Relaxed structures: Fd-3m Si(100) on F-43m GaSb(100)

5 cells of Si(100) on 4 of GaSb(100), with [01-3] along [01-1]; the film is strained by +0.6% and +0.6% in the plane and −0.5% along its normal. The learned potential PET-MAD placed the film on the substrate, for up to three pairs of terminations. DFT then relaxed up to 6 Å on each side of the interface, with the rest of the substrate held and the rest of the film rigid, and the same atoms of each slab alone.

The strained slab of Fd-3m Si(100) alone (H10Si85), relaxed in r2SCAN+rVV10:
95
Lattice="0 8.6404 0 -8.6404 0 0 0 0 35.84" pbc="T T F"
Si -5.895 0.137 6.678
Si -6.406 4.795 6.747
Si -1.129 6.426 6.69
Si -7.872 1.129 7.304
Si -4.397 3.788 7.251
Si -4.566 1.576 8.003
Si -7.754 3.357 8.027
Si -2.701 5.229 7.982
Si -6.14 6.797 7.978
Si -1.01 8.396 7.963
Si -2.714 0.766 9.282
Si -0.963 4.192 9.284
Si -4.409 6.052 9.402
Si -7.882 7.552 9.382
Si -6.141 2.487 9.52
Si -1.839 2.475 10.677
Si -0.14 5.876 10.741
Si -7.034 0.692 10.751
Si -5.263 4.279 10.756
Si -3.525 7.733 10.751
Si -0.105 1.615 12.088
Si -3.561 3.343 12.088
Si -7.017 5.071 12.088
Si -1.833 6.799 12.088
Si -5.289 8.527 12.088
Si -4.425 1.615 13.44
Si -7.881 3.343 13.44
Si -2.697 5.071 13.44
Si -6.153 6.799 13.44
Si -0.969 8.527 13.44
Si -2.697 0.751 14.791
Si -6.153 2.479 14.791
Si -0.969 4.207 14.791
Si -4.425 5.935 14.791
Si -7.881 7.663 14.791
Si -7.017 0.751 16.142
Si -1.833 2.479 16.142
Si -5.289 4.207 16.142
Si -0.105 5.935 16.142
Si -3.561 7.663 16.142
Si -0.105 1.615 17.493
Si -3.561 3.343 17.493
Si -7.017 5.071 17.493
Si -1.833 6.799 17.493
Si -5.289 8.527 17.493
Si -4.425 1.615 18.844
Si -7.881 3.343 18.844
Si -2.697 5.071 18.844
Si -6.153 6.799 18.844
Si -0.969 8.527 18.844
Si -2.697 0.751 20.195
Si -6.153 2.479 20.195
Si -0.969 4.207 20.195
Si -4.425 5.935 20.195
Si -7.881 7.663 20.195
Si -7.017 0.751 21.546
Si -1.833 2.479 21.546
Si -5.289 4.207 21.546
Si -0.105 5.935 21.546
Si -3.561 7.663 21.546
Si -0.105 1.615 22.897
Si -3.561 3.343 22.897
Si -7.017 5.071 22.897
Si -1.833 6.799 22.897
Si -5.289 8.527 22.897
Si -4.428 1.617 24.244
Si -7.884 3.345 24.244
Si -2.699 5.073 24.244
Si -6.156 6.801 24.244
Si -0.971 8.529 24.244
Si -2.7 0.752 25.596
Si -6.156 2.48 25.596
Si -0.972 4.208 25.596
Si -4.428 5.936 25.596
Si -7.885 7.664 25.596
Si -7.022 0.753 26.942
Si -1.837 2.481 26.942
Si -5.294 4.209 26.942
Si -0.109 5.937 26.942
Si -3.566 7.665 26.942
Si -0.104 1.628 28.264
Si -3.56 3.356 28.264
Si -7.016 5.084 28.264
Si -1.832 6.812 28.264
Si -5.288 8.54 28.264
H -0.606 0.624 29.208
H -4.773 0.924 29.182
H -4.062 2.352 29.208
H -8.229 2.652 29.182
H -7.518 4.08 29.208
H -3.045 4.38 29.182
H -2.334 5.809 29.208
H -6.501 6.109 29.182
H -5.79 7.537 29.208
H -1.317 7.837 29.182

The interface (Ga32H10Sb32Si85), relaxed in r2SCAN+rVV10:
159
Lattice="0 8.6404 0 -8.6404 0 0 0 0 61.44" pbc="T T F"
Sb -2.249 0.001 6.662
Sb -6.569 4.321 6.662
Ga -2.153 1.584 8.65
Ga -6.476 2.728 8.647
Ga -6.473 5.904 8.65
Ga -2.156 7.048 8.647
Sb -8.637 2.159 10.071
Sb -4.316 2.17 10.067
Sb -8.636 6.491 10.067
Sb -4.317 6.479 10.071
Ga -8.618 0.004 11.622
Ga -4.343 0.006 11.611
Ga -4.298 4.324 11.622
Ga -0.023 4.326 11.611
Sb -6.48 0 13.151
Sb -2.16 0 13.151
Sb -6.48 4.32 13.151
Sb -2.16 4.32 13.151
Ga -6.48 2.16 14.678
Ga -2.16 2.16 14.678
Ga -6.48 6.48 14.678
Ga -2.16 6.48 14.678
Sb -4.32 2.16 16.206
Sb 0 2.16 16.206
Sb -4.32 6.48 16.206
Sb 0 6.48 16.206
Ga -4.32 0 17.733
Ga 0 0 17.733
Ga -4.32 4.32 17.733
Ga 0 4.32 17.733
Sb -6.48 0 19.261
Sb -2.16 0 19.261
Sb -6.48 4.32 19.261
Sb -2.16 4.32 19.261
Ga -6.48 2.16 20.788
Ga -2.16 2.16 20.788
Ga -6.48 6.48 20.788
Ga -2.16 6.48 20.788
Sb -4.32 2.16 22.316
Sb 0 2.16 22.316
Sb -4.32 6.48 22.316
Sb 0 6.48 22.316
Ga -4.32 0 23.843
Ga 0 0 23.843
Ga -4.32 4.32 23.843
Ga 0 4.32 23.843
Sb -6.48 0 25.37
Sb -2.16 0 25.37
Sb -6.48 4.32 25.37
Sb -2.16 4.32 25.37
Ga -6.679 2.16 26.862
Ga -2.046 2.163 26.942
Ga -1.96 6.44 26.905
Ga -6.442 6.513 26.895
Sb -4.459 2.042 28.239
Sb -4.193 6.611 28.308
Sb -8.489 6.581 28.554
Sb -0.008 2.185 28.657
Ga -3.915 4.284 29.298
Ga -8.135 4.469 30.149
Ga -0.809 8.626 30.06
Sb -5.553 0.586 30.396
Ga -3.22 8.001 30.437
Sb -2.055 4.423 31.102
Si -6.754 4.199 32.298
Si -3.289 6.428 32.288
Si -0.356 0.353 32.409
Si -5.538 2.085 32.467
Si -1.509 2.506 32.725
Si -5.205 5.653 33.502
Si -7.01 0.672 33.688
Si -1.738 7.498 33.695
Si -3.565 2.233 33.795
Si -8.582 3.888 33.817
Si -6.106 7.43 34.879
Si -0.837 5.744 35.009
Si -2.737 0.461 35.108
Si -4.333 4.053 35.057
Si -7.79 2.237 35.237
Si -0.963 1.364 36.432
Si -2.583 4.886 36.388
Si -7.772 6.587 36.369
Si -4.446 8.245 36.403
Si -6.028 3.145 36.452
Si -5.223 1.389 37.762
Si -1.766 3.117 37.762
Si -6.951 4.845 37.762
Si -3.495 6.573 37.762
Si -0.038 8.301 37.762
Si -6.951 0.525 39.113
Si -3.495 2.253 39.113
Si -0.038 3.981 39.113
Si -5.223 5.709 39.113
Si -1.766 7.437 39.113
Si -2.631 0.525 40.464
Si -7.815 2.253 40.464
Si -4.359 3.981 40.464
Si -0.902 5.709 40.464
Si -6.087 7.437 40.464
Si -0.902 1.389 41.815
Si -6.087 3.117 41.815
Si -2.631 4.845 41.815
Si -7.815 6.573 41.815
Si -4.359 8.301 41.815
Si -5.223 1.389 43.166
Si -1.766 3.117 43.166
Si -6.951 4.845 43.166
Si -3.495 6.573 43.166
Si -0.038 8.301 43.166
Si -6.951 0.525 44.517
Si -3.495 2.253 44.517
Si -0.038 3.981 44.517
Si -5.223 5.709 44.517
Si -1.766 7.437 44.517
Si -2.631 0.525 45.868
Si -7.815 2.253 45.868
Si -4.359 3.981 45.868
Si -0.902 5.709 45.868
Si -6.087 7.437 45.868
Si -0.902 1.389 47.219
Si -6.087 3.117 47.219
Si -2.631 4.845 47.219
Si -7.815 6.573 47.219
Si -4.359 8.301 47.219
Si -5.223 1.389 48.57
Si -1.766 3.117 48.57
Si -6.951 4.845 48.57
Si -3.495 6.573 48.57
Si -0.038 8.301 48.57
Si -6.952 0.527 49.917
Si -3.496 2.256 49.917
Si -0.04 3.984 49.917
Si -5.224 5.712 49.917
Si -1.768 7.44 49.917
Si -2.631 0.528 51.27
Si -7.816 2.256 51.27
Si -4.359 3.984 51.27
Si -0.903 5.713 51.27
Si -6.088 7.441 51.27
Si -0.904 1.394 52.616
Si -6.089 3.122 52.616
Si -2.633 4.85 52.616
Si -7.817 6.578 52.616
Si -4.361 8.306 52.616
Si -5.236 1.388 53.938
Si -1.779 3.116 53.938
Si -6.964 4.844 53.938
Si -3.507 6.572 53.938
Si -0.051 8.3 53.938
H -7.688 0.162 54.882
H -6.26 0.873 54.856
H -4.232 1.89 54.882
H -2.804 2.601 54.856
H -0.776 3.618 54.882
H -7.988 4.329 54.856
H -5.96 5.346 54.882
H -4.532 6.057 54.856
H -2.504 7.074 54.882
H -1.076 7.785 54.856
